Relaxed surfaces of Ba4TiIr2O12 (P63mc)

Miller indices refer to the conventional cell with roughly a = 5.7 Å, c = 18.8 Å. A slab's termination, or an adsorbate's site, needn't be the most stable one. Unless it was free, the lattice is the bulk crystal's, which may come from another functional.

A (0001) slab (16 Ba, 8 Ir, 48 O and 4 Ti atoms), relaxed in r2SCAN with the first 38 atoms held:
76
Lattice="5.7907 0 0 0 10.0189 0 0 0 33.234" pbc="T T F"
O 1.636 0.941 12.859
O 4.155 0.941 12.859
O 2.895 3.124 12.859
Ba 0 3.336 12.945
O 1.26 5.95 12.859
O 4.531 5.95 12.859
O 0 8.133 12.859
Ba 2.895 8.345 12.945
Ir 2.895 1.669 14.309
Ir 0 6.678 14.309
O 2.895 0.046 15.191
O 1.49 2.482 15.189
O 4.301 2.482 15.189
O 0 5.056 15.191
O 1.406 7.491 15.189
O 4.385 7.491 15.189
Ba 2.895 5.008 15.752
Ba 0 10.017 15.752
Ba 0 3.338 17.482
Ba 2.895 8.347 17.482
O 1.482 0.854 17.825
O 4.309 0.854 17.825
O 2.895 3.299 17.828
O 1.414 5.863 17.825
O 4.377 5.863 17.825
O 0 8.309 17.828
Ti 2.895 1.667 18.563
Ti 0 6.677 18.563
Ba 0 0 19.9
Ba 2.895 5.01 19.9
O 1.409 2.526 20.111
O 4.382 2.526 20.111
O 0 4.967 20.108
O 1.486 7.536 20.111
O 4.304 7.536 20.111
O 2.895 9.976 20.108
Ir 0 3.34 21.078
Ir 2.895 8.35 21.078
Ba 2.895 1.666 7.894
Ba 0 6.676 7.894
O 0 1.721 8.232
O 1.397 4.135 8.23
O 4.394 4.135 8.23
O 2.895 6.73 8.232
O 1.499 9.144 8.23
O 4.292 9.144 8.23
Ti 0 3.331 8.976
Ti 2.895 8.341 8.976
Ba 2.895 5.001 10.172
Ba 0 10.01 10.172
O 2.895 0.052 10.523
O 1.491 2.476 10.529
O 4.3 2.476 10.529
O 0 5.061 10.523
O 1.404 7.485 10.529
O 4.386 7.485 10.529
Ir 2.895 1.668 11.49
Ir 0 6.678 11.49
O 0 1.851 22.449
O 2.895 6.86 22.449
Ba 2.895 1.674 22.457
O 1.295 4.088 22.454
O 4.496 4.088 22.454
Ba 0 6.684 22.457
O 1.601 9.097 22.454
O 4.19 9.097 22.454
Ir 0 3.342 23.879
Ir 2.895 8.351 23.879
Ba 0 0.001 24.664
Ba 2.895 5.01 24.664
O 1.397 2.53 24.762
O 4.394 2.53 24.762
O 0 4.952 24.769
O 1.499 7.54 24.762
O 4.292 7.54 24.762
O 2.895 9.962 24.769

A (10-10) slab (32 Ba, 16 Ir, 96 O and 8 Ti atoms), relaxed in r2SCAN:
152
Lattice="5.7907 0 0 0 19.1647 0 0 0 35.8411" pbc="T T F"
O 0 4.966 7.802
Ba 2.895 4.022 8.004
Ba 2.895 9.409 8.173
O 0 9.832 8.232
O 1.433 2.202 8.819
O 4.357 2.202 8.819
O 1.277 7.321 8.824
O 4.514 7.321 8.824
Ir 0 5.788 9.423
O 2.895 11.554 9.497
Ti 0 1.565 9.618
Ir 0 8.581 9.652
Ba 0 12.164 9.785
Ba 0 16.726 9.802
O 2.895 16.761 9.751
O 1.419 4.883 10.203
O 4.372 4.883 10.203
O 1.442 14.463 10.417
O 4.349 14.463 10.417
O 1.422 19.071 10.42
O 4.369 19.071 10.42
O 1.442 9.447 10.554
O 4.349 9.447 10.554
O 0 7.108 11
O 0 2.302 11.25
Ba 2.895 2.497 11.21
Ba 2.895 7.038 11.247
Ti 2.895 11.02 11.227
Ir 2.895 15.313 11.183
Ir 2.895 18.154 11.164
O 1.627 16.772 11.921
O 4.163 16.772 11.921
O 1.477 11.832 11.985
O 4.313 11.832 11.985
Ba 0 4.348 12.848
O 2.895 14.449 12.825
O 2.895 19.124 12.799
Ba 0 0.192 12.912
O 2.895 4.887 12.942
O 2.895 9.625 13.048
Ba 0 9.719 12.957
Ba 0 13.932 12.956
O 1.481 2.254 13.771
O 4.31 2.254 13.771
O 1.637 7.232 13.863
O 4.153 7.232 13.863
Ba 2.895 16.713 14.535
Ti 2.895 1.516 14.576
Ir 2.895 5.765 14.574
Ir 2.895 8.581 14.62
O 0 11.813 14.613
Ba 2.895 12.171 14.58
O 0 16.79 14.778
O 1.489 4.882 15.378
O 4.301 4.882 15.378
O 1.405 14.469 15.43
O 4.386 14.469 15.43
O 1.414 19.121 15.407
O 4.377 19.121 15.407
O 1.481 9.528 15.454
O 4.31 9.528 15.454
O 2.895 7.19 16.046
O 2.895 2.249 16.21
Ba 0 2.606 16.221
Ir 0 15.354 16.245
Ir 0 18.165 16.227
Ba 0 7.125 16.261
Ti 0 11.096 16.262
O 1.259 16.805 16.963
O 4.532 16.805 16.963
O 1.415 11.842 17.061
O 4.376 11.842 17.061
O 0 19.155 17.837
Ba 2.895 0.18 17.901
Ba 2.895 4.328 17.921
Ba 2.895 9.763 17.94
Ba 2.895 13.91 17.92
O 0 14.474 17.87
O 0 4.892 17.971
O 0 9.572 18.004
O 1.415 2.26 18.78
O 4.376 2.26 18.78
O 1.259 7.222 18.878
O 4.532 7.222 18.878
Ti 0 1.514 19.579
Ir 0 5.772 19.596
Ir 0 8.582 19.614
O 2.895 11.831 19.631
Ba 0 12.188 19.62
Ba 0 16.707 19.58
O 2.895 16.771 19.794
O 1.405 4.886 20.411
O 4.386 4.886 20.411
O 1.414 9.538 20.434
O 4.377 9.538 20.434
O 1.481 19.11 20.386
O 4.31 19.11 20.386
O 1.489 14.464 20.463
O 4.301 14.464 20.463
O 0 7.208 21.063
O 0 2.23 21.228
Ir 2.895 18.163 21.22
Ba 2.895 2.589 21.261
Ba 2.895 7.131 21.306
Ti 2.895 11.098 21.265
Ir 2.895 15.347 21.267
O 1.637 16.814 21.977
O 4.153 16.814 21.977
O 1.481 11.836 22.07
O 4.31 11.836 22.07
O 2.895 0.042 22.792
Ba 0 0.136 22.883
Ba 0 4.349 22.885
Ba 0 9.773 22.929
O 2.895 14.468 22.899
O 2.895 4.866 23.016
O 2.895 9.54 23.041
Ba 0 13.929 22.994
O 1.477 2.249 23.856
O 4.313 2.249 23.856
O 1.627 7.189 23.92
O 4.164 7.189 23.92
Ti 2.895 1.437 24.613
O 0 11.883 24.592
Ba 2.895 12.078 24.632
Ba 2.895 16.619 24.594
Ir 2.895 5.73 24.658
Ir 2.895 8.571 24.677
O 0 16.688 24.84
O 1.442 19.028 25.285
O 4.349 19.028 25.285
O 1.442 4.88 25.424
O 4.349 4.88 25.424
O 1.422 9.488 25.421
O 4.369 9.488 25.421
O 1.419 14.464 25.637
O 4.371 14.464 25.637
Ba 0 7.143 26.04
Ba 0 2.581 26.055
O 2.895 7.178 26.09
Ti 0 11.146 26.223
Ir 0 18.163 26.187
O 2.895 1.97 26.343
Ir 0 15.37 26.417
O 1.433 11.784 27.022
O 4.357 11.784 27.022
O 1.277 16.903 27.016
O 4.514 16.903 27.016
O 0 0.249 27.607
Ba 2.895 18.99 27.667
Ba 2.895 13.604 27.837
O 0 14.548 28.038

A (10-12) slab (32 Ba, 16 Ir, 96 O and 8 Ti atoms, net moment 0.4 μB), relaxed in r2SCAN with the first 103 atoms held:
152
Lattice="5.7907 0 0 0 21.6256 0 0 0 35.6777" pbc="T T F"
O 2.895 0.444 12.22
O 1.409 5.768 12.339
O 4.382 5.768 12.339
O 0 11.3 12.302
O 1.409 16.561 12.301
O 4.382 16.561 12.301
Ti 2.895 18.33 12.345
Ba 2.895 10.781 12.519
Ba 0 21.595 12.522
Ba 2.895 3.231 12.704
O 1.482 19.361 12.725
O 4.309 19.361 12.725
O 0 3.406 12.851
Ir 0 12.833 13.331
Ir 0 5.288 13.509
O 0 14.792 13.949
O 1.414 9.339 14.238
O 4.377 9.339 14.238
Ba 2.895 14.814 14.176
Ba 2.895 7.105 14.443
Ba 0 17.918 14.442
O 1.406 1.638 14.5
O 4.385 1.638 14.5
O 0 6.901 14.501
O 1.406 12.43 14.459
O 4.385 12.43 14.459
O 2.895 17.753 14.577
Ir 0 2.795 14.812
O 1.26 4.417 14.786
O 4.531 4.417 14.786
Ba 2.895 20.835 14.804
O 0 20.546 14.998
Ti 0 9.062 15.301
Ba 2.895 10.794 16.28
O 0 10.47 16.406
O 1.636 16.102 16.454
O 4.155 16.102 16.454
Ir 2.895 17.647 16.468
O 0 2.765 16.659
O 2.895 13.62 16.741
O 1.486 18.882 16.741
O 4.304 18.882 16.741
O 1.486 8.089 16.779
O 4.304 8.089 16.779
Ti 0 20.651 16.785
Ba 2.895 2.29 16.961
Ba 0 13.102 16.958
Ba 0 5.552 17.143
O 1.414 0.056 17.164
O 4.377 0.056 17.164
O 2.895 5.727 17.291
Ir 2.895 15.154 17.77
Ir 2.895 7.608 17.949
O 2.895 17.113 18.388
Ba 0 17.135 18.616
O 1.482 11.66 18.677
O 4.309 11.66 18.677
O 1.49 3.959 18.939
O 4.301 3.959 18.939
O 2.895 9.222 18.94
Ba 0 9.426 18.882
O 1.49 14.751 18.899
O 4.301 14.751 18.899
Ba 2.895 20.238 18.882
O 0 20.074 19.016
Ba 0 1.53 19.243
O 1.636 6.738 19.225
O 4.155 6.738 19.225
Ir 2.895 5.116 19.252
O 2.895 1.242 19.437
Ti 2.895 11.383 19.74
Ba 0 13.115 20.719
O 2.895 12.791 20.846
O 1.26 18.423 20.893
O 4.531 18.423 20.893
Ir 0 19.968 20.907
O 2.895 5.086 21.099
Ti 2.895 1.346 21.224
O 1.409 10.41 21.218
O 4.382 10.41 21.218
O 0 15.941 21.181
O 1.409 21.202 21.18
O 4.382 21.202 21.18
Ba 0 4.611 21.401
Ba 2.895 15.422 21.398
O 1.482 2.377 21.604
O 4.309 2.377 21.604
Ba 2.895 7.873 21.582
O 0 8.048 21.73
Ir 0 17.475 22.21
Ir 0 9.929 22.388
O 0 19.434 22.827
O 1.414 13.981 23.117
O 4.377 13.981 23.117
Ba 2.895 19.456 23.055
Ba 0 0.934 23.321
Ba 2.895 11.747 23.322
O 1.406 17.071 23.338
O 4.385 17.071 23.338
O 1.406 6.28 23.379
O 4.385 6.28 23.379
O 0 11.543 23.38
O 2.895 0.769 23.456
O 1.456 3.425 8.073
O 4.335 3.425 8.073
O 2.895 1.097 8.437
Ba 0 1.113 8.492
Ir 2.895 3.016 9.076
Ba 0 5.067 9.762
O 1.445 7.133 9.893
O 4.346 7.133 9.893
O 2.895 4.58 10.131
O 1.439 20.954 10.074
O 4.351 20.954 10.074
O 0 15.669 10.156
Ba 2.895 15.467 10.334
Ir 2.895 0.451 10.362
O 1.646 2.065 10.384
O 4.144 2.065 10.384
Ba 0 18.636 10.522
O 2.895 18.029 10.559
Ti 2.895 6.801 10.824
Ba 0 8.349 11.764
O 2.895 8.274 11.942
O 1.286 13.817 12.003
O 4.505 13.817 12.003
Ir 0 15.321 12.009
O 1.265 9.075 23.625
O 4.525 9.075 23.625
Ba 2.895 3.77 23.687
Ir 0 7.452 23.717
O 0 3.53 23.801
Ti 0 13.463 24.04
Ba 2.895 15.528 24.94
O 1.598 20.644 25.34
O 4.193 20.644 25.34
Ir 2.895 0.622 25.372
O 0 7.388 25.526
Ba 0 18.372 25.535
O 1.421 1.761 25.647
O 4.369 1.761 25.647
Ti 0 3.666 25.576
O 0 14.326 25.573
O 2.895 18.107 25.683
Ba 2.895 6.604 25.781
O 1.44 4.6 25.96
O 4.35 4.6 25.96
Ir 2.895 19.727 26.693
O 2.895 0.026 27.279
Ba 0 0.048 27.355
O 1.439 19.302 27.71
O 4.352 19.302 27.71

A (11-22) slab (32 Ba, 16 Ir, 96 O and 8 Ti atoms), relaxed in r2SCAN with the first 68 atoms held:
152
Lattice="10.0189 0 0 0 20.0204 0 0 0 28.8225" pbc="T T F"
O 1.71 5.36 12.025
O 3.299 15.371 12.025
O 9.078 0.131 12.154
Ti 3.342 6.064 12.238
O 5.95 10.141 12.154
Ti 1.667 16.074 12.238
O 2.527 2.428 12.608
Ba 0 7.344 12.625
O 2.482 12.438 12.608
Ba 5.01 17.354 12.625
O 7.537 2.403 12.688
O 5.052 7.543 12.685
O 7.491 12.414 12.688
O 9.976 17.553 12.685
Ir 6.679 8.472 12.966
Ir 8.35 18.482 12.966
O 4.156 4.949 13.378
O 9.165 4.929 13.443
O 8.133 9.776 13.36
Ba 3.336 9.859 13.385
O 5.863 14.939 13.443
O 0.854 14.959 13.378
O 6.895 19.787 13.36
Ba 1.674 19.869 13.385
Ir 8.35 1.154 13.779
Ir 6.678 11.164 13.779
O 9.973 1.999 14.034
O 7.493 7.138 14.034
O 5.056 12.009 14.034
O 7.536 17.148 14.034
O 2.483 7.116 14.109
O 2.526 17.126 14.109
Ba 5.011 2.535 14.196
Ba 10.017 12.546 14.196
O 5.95 9.412 14.566
O 9.078 19.422 14.566
Ba 1.672 4.192 14.697
Ba 3.338 14.202 14.697
O 6.72 4.523 14.797
O 8.309 14.533 14.797
O 0.941 9.303 14.925
O 4.069 19.314 14.925
Ti 8.352 5.227 15.01
Ti 6.677 15.237 15.01
O 7.537 1.59 15.379
Ba 5.009 6.507 15.396
O 7.491 11.601 15.379
Ba 0 16.517 15.396
O 2.527 1.566 15.46
O 0.043 6.706 15.457
O 2.482 11.576 15.46
O 4.967 16.716 15.457
Ir 1.669 7.634 15.737
Ir 3.34 17.645 15.737
O 9.165 4.112 16.149
O 3.124 8.939 16.131
O 5.863 14.122 16.149
O 1.886 18.949 16.131
O 4.156 4.092 16.215
Ba 8.345 9.021 16.156
O 0.854 14.102 16.215
Ba 6.683 19.032 16.156
Ir 3.341 0.316 16.551
Ir 1.669 10.327 16.551
O 4.963 1.161 16.806
O 2.483 6.301 16.806
O 0.046 11.172 16.806
O 2.526 16.311 16.806
O 9.935 6.106 8.087
O 5.094 16.116 8.087
O 7.295 7.475 8.763
O 7.733 17.486 8.763
O 2.629 8.332 8.857
O 2.381 18.343 8.857
Ba 2.144 5.613 8.996
Ba 2.866 15.624 8.996
Ti 8.879 6.806 9.286
Ti 6.149 16.816 9.286
O 3.981 0.77 9.448
O 1.028 10.78 9.448
Ba 5.173 8.207 9.867
Ba 9.855 18.218 9.867
O 2.377 3.138 9.961
O 2.632 13.149 9.961
O 0.076 8.202 10.073
O 4.934 18.212 10.073
Ir 1.77 9.161 10.259
Ir 3.239 19.172 10.259
O 8.788 5.498 10.586
O 6.24 15.508 10.586
O 1.828 0.468 10.654
Ba 6.394 0.46 10.715
O 4.233 5.887 10.67
O 3.182 10.479 10.654
Ba 8.634 10.47 10.715
O 0.776 15.897 10.67
Ir 3.291 1.904 10.97
Ir 1.719 11.914 10.97
O 4.944 2.706 11.237
O 0.066 12.716 11.237
O 7.522 7.976 11.395
O 7.506 17.986 11.395
Ba 0.076 3.4 11.508
O 2.501 7.937 11.517
Ba 4.934 13.41 11.508
O 2.509 17.947 11.517
O 4.043 0.181 11.849
O 0.967 10.191 11.849
Ba 6.594 5.02 11.906
Ba 8.434 15.031 11.906
O 7.452 6.31 16.759
O 7.577 16.32 16.759
Ba 0.134 1.696 17.051
Ba 4.876 11.707 17.051
Ba 6.681 3.426 17.287
Ba 8.347 13.437 17.287
O 0.954 8.563 17.387
O 4.056 18.573 17.387
O 5.986 8.537 17.643
O 9.043 18.547 17.643
O 1.779 3.955 17.92
Ti 3.552 4.373 17.859
O 3.231 13.965 17.92
Ti 1.457 14.383 17.859
Ba 9.953 5.806 18.068
Ba 5.075 15.816 18.068
O 2.552 0.714 18.182
O 7.415 0.826 18.212
O 4.921 5.978 18.165
O 2.458 10.725 18.182
O 7.613 10.836 18.212
O 0.089 15.988 18.165
Ir 6.681 6.789 18.462
Ir 8.347 16.8 18.462
Ba 3.65 8.302 18.75
Ba 1.36 18.312 18.75
O 8.192 8.03 18.795
O 6.836 18.04 18.795
O 4.515 3.264 18.874
O 0.494 13.274 18.874
O 7.485 5.304 19.205
O 7.544 15.314 19.205
Ir 6.808 9.505 19.307
Ir 8.22 19.515 19.307
O 9.817 0.397 19.474
Ba 5.028 0.928 19.482
O 5.212 10.408 19.474
Ba 10 10.939 19.482
O 6.027 7.781 20.007
O 9.001 17.791 20.007
O 7.246 0.006 20.748
O 7.782 10.016 20.748
